Relaxed structures from a DFT study of the aqueous cleavage of the Si-Br bond of Si(SiH3)3-Br (a cluster model of silicon after a halogen's etch) by water (helped by NH3); 3 further explicit waters

They can include metastable forms and fragments. Learned potentials proposed many of the starting structures.

The products' complex (1 Br, 20 H, 1 N, 4 O and 4 Si atoms, singlet), relaxed in B3LYP-D4 in a continuum of water:
30
pbc="F F F"
Si 1.004 2.825 -1.78
Si 0.236 0.612 -1.545
Si -2.095 0.521 -1.822
Si 1.31 -0.78 -3.11
Br 1.301 -1.573 3.848
O -0.405 -2.413 1.044
N -0.864 0.658 2.424
O -2.825 -1.309 1.8
O 2.826 -0.207 1.244
O 0.507 0.053 0.013
H 0.33 3.723 -0.804
H 0.714 3.313 -3.155
H 2.472 2.903 -1.55
H -2.771 1.35 -0.788
H -2.584 -0.877 -1.7
H -2.461 1.041 -3.166
H 0.806 -2.176 -3.008
H 1.057 -0.283 -4.488
H 2.78 -0.796 -2.875
H -0.11 -1.62 0.546
H 0.091 -2.34 1.887
H -0.383 0.655 1.501
H -0.237 0.189 3.104
H -1.08 1.612 2.727
H -2.037 -1.838 1.522
H -3.214 -1.802 2.538
H 3.431 -0.845 0.831
H 2.493 -0.659 2.055
H 1.437 -0.021 0.381
H -1.732 0.086 2.328

An intermediate (1 Br, 20 H, 1 N, 4 O and 4 Si atoms, singlet), relaxed in B3LYP-D4 in a continuum of water:
30
pbc="F F F"
Si 0.563 -2.221 -1.743
Si -0.48 -0.151 -1.432
Si -2.478 0.246 -2.58
Si 0.877 1.703 -0.981
Br 0.592 0.276 -4.051
O -1.196 -0.473 0.24
N 2.988 -0.689 1.094
O -2.477 1.402 1.436
O -0.528 1.307 3.322
O 0.519 -0.94 2.066
H 0.353 -3.088 -0.547
H 2.028 -2.056 -1.92
H 0 -2.932 -2.917
H -3.632 0.175 -1.636
H -2.485 1.598 -3.193
H -2.699 -0.775 -3.634
H 0.782 2.064 0.464
H 0.443 2.887 -1.764
H 2.304 1.42 -1.275
H -0.516 -0.728 0.974
H -1.769 0.273 0.652
H 3.301 0.284 1.143
H 3.092 -0.981 0.119
H 3.66 -1.239 1.636
H -1.828 1.489 2.184
H -2.432 2.242 0.953
H -0.102 0.484 2.984
H -0.814 1.095 4.224
H 0.456 -1.81 2.49
H 1.477 -0.864 1.691

The reactants' complex (1 Br, 20 H, 1 N, 4 O and 4 Si atoms, singlet), relaxed in B3LYP-D4 in a continuum of water:
30
pbc="F F F"
Si -2.645 1.149 -0.762
Si -1.679 -0.979 -0.6
Si 0.455 -1.331 -1.505
Si -2.268 -2.331 1.224
Br -2.893 -1.991 -2.388
O 1.196 2.002 0.578
N 0.972 2.345 -2.152
O 3.465 0.488 1.25
O 1.785 -1.439 2.323
O -0.351 0.035 1.412
H -4.118 1.008 -0.622
H -2.351 1.697 -2.113
H -2.154 2.104 0.262
H 0.497 -0.737 -2.866
H 0.647 -2.801 -1.63
H 1.56 -0.772 -0.695
H -1.091 -3.136 1.643
H -2.707 -1.496 2.371
H -3.371 -3.257 0.861
H 2.061 1.568 0.751
H 1.128 2.105 -0.42
H 0.039 2.169 -2.533
H 1.615 1.745 -2.675
H 1.209 3.309 -2.399
H 4.009 0.847 1.967
H 2.945 -0.244 1.664
H 0.953 -0.996 2.025
H 1.816 -2.272 1.829
H 0.194 0.818 1.089
H -0.919 0.393 2.112
